Relaxed structures from a DFT study of the etch step HCl(g) → Cl (on 1 Ga) + H (on 1 As) (HCl splitting its H-Cl bond, starting over Ga and As) on bare GaAs(110)

They can include metastable forms, forms that only their symmetry keeps from distorting, and reference structures, such as a clean host or a free molecule. Many lattices were held, and may come from another functional. Learned potentials proposed many of the starting structures, and made any amorphous part.

A slab (30 As, 1 Cl, 30 Ga and 1 H atoms), relaxed in r2SCAN+rVV10 with the first 24 atoms held:
62
Lattice="11.9803 0 0 0 11.2952 0 0 0 22.5" pbc="T T F"
As 1.997 1.584 6
As 5.99 1.583 6
As 9.984 1.584 6
As 1.997 7.231 6
As 5.99 7.231 6
As 9.984 7.231 6
Ga 0 0.397 6.671
Ga 3.993 0.396 6.671
Ga 7.987 0.396 6.671
Ga 0 6.044 6.671
Ga 3.993 6.044 6.671
Ga 7.987 6.044 6.671
Ga 1.996 2.787 8.159
Ga 5.99 2.787 8.159
Ga 9.984 2.787 8.159
As 0 4.211 8.239
As 3.993 4.21 8.239
As 7.987 4.21 8.239
Ga 1.997 8.434 8.158
Ga 5.99 8.434 8.159
Ga 9.984 8.434 8.158
As 0 9.858 8.238
As 3.993 9.858 8.238
As 7.987 9.858 8.238
As 1.995 1.433 10.236
As 5.989 1.432 10.232
As 9.982 1.431 10.234
Ga 0 5.645 10.235
Ga 3.989 5.645 10.235
Ga 7.991 5.648 10.232
As 1.995 7.082 10.234
As 5.99 7.077 10.232
As 9.985 7.083 10.233
Ga -0.001 11.291 10.238
Ga 3.99 11.292 10.236
Ga 7.986 11.292 10.236
As 3.992 4.203 12.226
As 7.985 4.213 12.224
As 11.978 4.202 12.224
As 0.001 9.851 12.232
As 3.994 9.856 12.222
As 7.983 9.855 12.231
Ga 1.996 2.782 12.312
Ga 5.994 2.786 12.303
Ga 9.979 2.786 12.305
Ga 2.002 8.431 12.311
Ga 5.985 8.432 12.302
Ga 9.98 8.434 12.307
Ga 0.001 0.39 13.798
Ga 7.99 0.402 13.791
Ga 3.981 6.037 13.788
Ga 7.985 6.046 13.79
Ga 11.968 6.034 13.787
Ga 4.012 0.341 13.856
As 2.002 1.574 14.46
As 6.001 1.598 14.452
As 9.987 1.586 14.468
As 1.983 7.218 14.467
As 5.98 7.225 14.461
As 9.98 7.232 14.47
Cl 4.056 10.063 16.222
H 3.429 11.023 16.803

A slab (30 As, 1 Cl, 30 Ga and 1 H atoms), relaxed in r2SCAN+rVV10 with the first 24 atoms held:
62
Lattice="11.9803 0 0 0 11.2952 0 0 0 22.5" pbc="T T F"
As 1.997 1.584 6
As 5.99 1.583 6
As 9.984 1.584 6
As 1.997 7.231 6
As 5.99 7.231 6
As 9.984 7.231 6
Ga 0 0.397 6.671
Ga 3.993 0.396 6.671
Ga 7.987 0.396 6.671
Ga 0 6.044 6.671
Ga 3.993 6.044 6.671
Ga 7.987 6.044 6.671
Ga 1.996 2.787 8.159
Ga 5.99 2.787 8.159
Ga 9.984 2.787 8.159
As 0 4.211 8.239
As 3.993 4.21 8.239
As 7.987 4.21 8.239
Ga 1.997 8.434 8.158
Ga 5.99 8.434 8.159
Ga 9.984 8.434 8.158
As 0 9.858 8.238
As 3.993 9.858 8.238
As 7.987 9.858 8.238
Ga 11.972 0 10.229
As 2.005 1.412 10.206
As 5.989 1.431 10.232
As 9.977 1.427 10.234
Ga 7.986 5.638 10.237
Ga 3.999 5.653 10.237
Ga 11.976 5.657 10.232
As 1.998 7.09 10.244
As 5.998 7.083 10.235
As 9.973 7.081 10.229
Ga 7.979 11.284 10.247
Ga 4.011 11.277 10.255
Ga 2.007 2.859 12.182
As 4.017 4.23 12.244
As 7.972 4.194 12.224
As 11.964 4.216 12.226
As 11.971 9.824 12.203
Ga 5.982 2.747 12.324
Ga 9.972 2.786 12.298
Ga 2.035 8.436 12.333
Ga 5.971 8.429 12.316
Ga 9.955 8.424 12.305
As 4.005 9.889 12.259
As 7.971 9.869 12.258
Ga 11.802 0.314 13.784
Ga 7.946 0.41 13.845
Ga 7.977 6.03 13.788
Ga 3.992 6.072 13.827
Ga 11.978 6.061 13.786
As 2.019 1.31 14.097
Ga 4.192 0.027 14.241
As 5.994 1.634 14.505
As 9.947 1.616 14.499
As 1.98 7.239 14.494
As 6.005 7.235 14.484
As 9.972 7.225 14.463
H 1.859 2.245 15.273
Cl 3.974 10.112 16.051

A slab (30 As, 1 Cl, 30 Ga and 1 H atoms), relaxed in r2SCAN+rVV10 with the first 24 atoms held:
62
Lattice="11.9803 0 0 0 11.2952 0 0 0 22.5" pbc="T T F"
As 1.997 1.584 6
As 5.99 1.583 6
As 9.984 1.584 6
As 1.997 7.231 6
As 5.99 7.231 6
As 9.984 7.231 6
Ga 0 0.397 6.671
Ga 3.993 0.396 6.671
Ga 7.987 0.396 6.671
Ga 0 6.044 6.671
Ga 3.993 6.044 6.671
Ga 7.987 6.044 6.671
Ga 1.996 2.787 8.159
Ga 5.99 2.787 8.159
Ga 9.984 2.787 8.159
As 0 4.211 8.239
As 3.993 4.21 8.239
As 7.987 4.21 8.239
Ga 1.997 8.434 8.158
Ga 5.99 8.434 8.159
Ga 9.984 8.434 8.158
As 0 9.858 8.238
As 3.993 9.858 8.238
As 7.987 9.858 8.238
Ga 7.985 -0.001 10.245
As 1.988 1.428 10.228
As 5.983 1.435 10.236
As 9.989 1.423 10.23
Ga 0.004 5.643 10.24
Ga 3.975 5.648 10.229
Ga 8.005 5.656 10.221
As 1.991 7.09 10.244
As 5.989 7.066 10.211
As 9.993 7.09 10.24
Ga 0.002 11.278 10.248
Ga 3.982 11.291 10.246
As 0.016 4.194 12.22
As 3.977 4.168 12.196
As 7.989 4.175 12.179
Ga 5.946 8.538 12.171
Ga 1.993 2.715 12.339
Ga 5.984 2.735 12.349
Ga 10.003 2.769 12.303
Ga 2.026 8.462 12.31
Ga 9.979 8.452 12.308
As 0.005 9.866 12.27
As 3.973 9.94 12.264
As 7.985 9.882 12.269
Ga 0.035 0.428 13.846
Ga 7.965 0.449 13.844
Ga 3.755 5.929 13.792
Ga 8.179 5.929 13.778
Ga 0 6.017 13.787
As 5.972 6.947 14.102
Ga 4.022 0.156 14.224
As 2.027 1.589 14.498
As 5.984 1.623 14.499
As 9.994 1.606 14.472
As 1.938 7.271 14.517
As 10.013 7.25 14.504
H 5.96 7.896 15.273
Cl 4.122 9.997 15.905

A slab (30 As, 1 Cl, 30 Ga and 1 H atoms), relaxed in r2SCAN+rVV10 with the first 24 atoms held:
62
Lattice="11.9803 0 0 0 11.2952 0 0 0 22.5" pbc="T T F"
As 1.997 1.584 6
As 5.99 1.583 6
As 9.984 1.584 6
As 1.997 7.231 6
As 5.99 7.231 6
As 9.984 7.231 6
Ga 0 0.397 6.671
Ga 3.993 0.396 6.671
Ga 7.987 0.396 6.671
Ga 0 6.044 6.671
Ga 3.993 6.044 6.671
Ga 7.987 6.044 6.671
Ga 1.996 2.787 8.159
Ga 5.99 2.787 8.159
Ga 9.984 2.787 8.159
As 0 4.211 8.239
As 3.993 4.21 8.239
As 7.987 4.21 8.239
Ga 1.997 8.434 8.158
Ga 5.99 8.434 8.159
Ga 9.984 8.434 8.158
As 0 9.858 8.238
As 3.993 9.858 8.238
As 7.987 9.858 8.238
As 1.995 1.431 10.232
As 5.989 1.431 10.234
As 9.985 1.432 10.234
Ga 0 5.648 10.234
Ga 3.992 5.646 10.235
Ga 7.99 5.647 10.233
As 1.996 7.082 10.234
As 5.99 7.08 10.234
As 9.984 7.083 10.233
Ga 0 11.29 10.238
Ga 3.991 11.29 10.238
Ga 7.987 11.292 10.237
As 0 4.211 12.225
As 3.991 4.201 12.222
As 7.988 4.206 12.222
As 0.002 9.853 12.234
As 3.994 9.857 12.226
As 7.984 9.854 12.231
Ga 1.992 2.784 12.305
Ga 5.992 2.786 12.306
Ga 9.984 2.788 12.306
Ga 2.004 8.433 12.307
Ga 5.987 8.43 12.31
Ga 9.982 8.434 12.308
Ga -0.001 0.397 13.797
Ga 7.987 0.396 13.794
Ga 3.995 6.031 13.789
Ga 7.992 6.038 13.787
Ga 11.977 6.044 13.791
Ga 3.982 0.343 13.858
As 1.989 1.595 14.455
As 5.988 1.584 14.453
As 9.982 1.587 14.468
As 2.002 7.223 14.465
As 5.993 7.216 14.465
As 9.982 7.232 14.47
Cl 3.973 10.096 16.249
H 4.443 11.131 16.848

A slab (30 As, 1 Cl, 30 Ga and 1 H atoms), relaxed in r2SCAN+rVV10 with the first 24 atoms held:
62
Lattice="11.9803 0 0 0 11.2952 0 0 0 22.5" pbc="T T F"
As 1.997 1.584 6
As 5.99 1.583 6
As 9.984 1.584 6
As 1.997 7.231 6
As 5.99 7.231 6
As 9.984 7.231 6
Ga 0 0.397 6.671
Ga 3.993 0.396 6.671
Ga 7.987 0.396 6.671
Ga 0 6.044 6.671
Ga 3.993 6.044 6.671
Ga 7.987 6.044 6.671
Ga 1.996 2.787 8.159
Ga 5.99 2.787 8.159
Ga 9.984 2.787 8.159
As 0 4.211 8.239
As 3.993 4.21 8.239
As 7.987 4.21 8.239
Ga 1.997 8.434 8.158
Ga 5.99 8.434 8.159
Ga 9.984 8.434 8.158
As 0 9.858 8.238
As 3.993 9.858 8.238
As 7.987 9.858 8.238
As 1.997 1.431 10.231
As 5.984 1.41 10.205
As 9.991 1.425 10.233
Ga 0.002 5.638 10.237
Ga 3.985 5.652 10.238
Ga 7.992 5.658 10.231
As 1.989 7.085 10.236
As 5.987 7.088 10.244
As 9.995 7.082 10.229
Ga 0.009 11.283 10.247
Ga 7.997 11.292 10.232
Ga 3.975 11.278 10.253
Ga 5.98 2.853 12.182
As 0.011 4.189 12.221
As 3.969 4.222 12.241
As 8 4.214 12.222
As 7.993 9.821 12.208
Ga 2.002 2.744 12.323
Ga 9.988 2.783 12.296
Ga 2.017 8.43 12.318
Ga 5.945 8.435 12.334
Ga 10.013 8.426 12.304
As 0.016 9.871 12.261
As 3.98 9.893 12.258
Ga 8.159 0.308 13.793
Ga 0.027 0.41 13.85
Ga 0.004 6.025 13.782
Ga 3.984 6.059 13.825
Ga 7.981 6.061 13.777
As 5.961 1.307 14.101
Ga 3.785 0.029 14.239
As 1.982 1.635 14.504
As 10.009 1.62 14.502
As 1.976 7.229 14.481
As 5.996 7.231 14.491
As 9.99 7.222 14.459
H 6.122 2.246 15.274
Cl 3.992 10.097 16.038
